Relaxed structures: MgAl2Se4 on phosphorene

In the stack, the two sheets are strained by up to about 3% to share a cell.

The stack (Al18Mg9P32Se36), relaxed in r2SCAN+rVV10:
95
Lattice="10.5523 0 0 -2.1342 11.2413 0 0 0 29.2687" pbc="T T F"
P 0.143 0.395 6.978
P 2.229 1.022 7.001
P 7.792 1.799 6.977
P 9.877 2.429 6.988
P 4.883 3.199 7.002
P 6.968 3.83 6.99
P 1.981 4.606 7.012
P 4.066 5.233 7.009
P -0.923 6.009 7.004
P 1.162 6.638 7.006
P 6.722 7.41 7.002
P 8.807 8.04 6.993
P 3.813 8.816 7.009
P 5.899 9.439 6.995
P 0.914 10.23 7
P 2.999 10.851 7.008
P 5.428 0.392 9.094
P 7.515 1.026 9.063
P 2.513 1.789 9.095
P 4.603 2.424 9.092
P -0.396 3.19 9.083
P 1.69 3.824 9.1
P 7.257 4.596 9.081
P 9.341 5.231 9.092
P 4.354 6.007 9.099
P 6.442 6.636 9.094
P 1.44 7.417 9.094
P 3.53 8.044 9.102
P -1.468 8.825 9.075
P 0.62 9.451 9.085
P 6.19 10.232 9.073
P 8.274 10.86 9.06
Se 0.333 0.179 12.713
Se 7.126 1.426 12.716
Se 3.372 2.68 12.711
Se -0.379 3.93 12.716
Se 6.415 5.176 12.713
Se 2.663 6.427 12.702
Se -1.088 7.671 12.705
Se 5.707 8.917 12.703
Se 1.953 10.171 12.701
Al 2.578 0.586 13.752
Al 9.376 1.835 13.757
Al 5.617 3.087 13.753
Al 1.866 4.342 13.752
Al 8.664 5.588 13.758
Al 4.905 6.835 13.754
Al 1.154 8.085 13.752
Al 7.952 9.327 13.756
Al 4.195 10.574 13.752
Se 2.544 0.572 16.043
Se 9.333 1.821 16.047
Se 5.577 3.072 16.043
Se 1.832 4.319 16.043
Se 8.621 5.568 16.048
Se 4.865 6.818 16.044
Se 1.12 8.066 16.042
Se 7.911 9.314 16.046
Se 4.155 10.564 16.043
Mg 0.323 0.17 17.483
Mg 7.097 1.415 17.486
Mg 3.363 2.657 17.49
Mg -0.389 3.917 17.484
Mg 6.385 5.162 17.486
Mg 2.651 6.405 17.491
Mg -1.1 7.664 17.484
Mg 5.674 8.909 17.486
Mg 1.941 10.15 17.489
Se 4.88 1.011 18.922
Se 1.128 2.264 18.921
Se 7.926 3.513 18.914
Se 4.168 4.758 18.922
Se 0.417 6.011 18.922
Se 7.215 7.26 18.915
Se 3.457 8.506 18.923
Se -0.295 9.759 18.922
Se 6.504 11.008 18.914
Al 4.841 1.005 21.21
Al 1.085 2.252 21.21
Al 7.883 3.501 21.202
Al 4.129 4.752 21.21
Al 0.374 5.999 21.21
Al 7.171 7.248 21.202
Al 3.418 8.499 21.211
Al -0.338 9.746 21.21
Al 6.46 10.996 21.202
Se 7.085 1.413 22.249
Se 6.374 5.16 22.249
Se 5.663 8.907 22.249
Se 0.286 0.162 22.251
Se 3.33 2.663 22.25
Se -0.425 3.909 22.25
Se 2.619 6.41 22.25
Se -1.137 7.656 22.251
Se 1.907 10.157 22.25
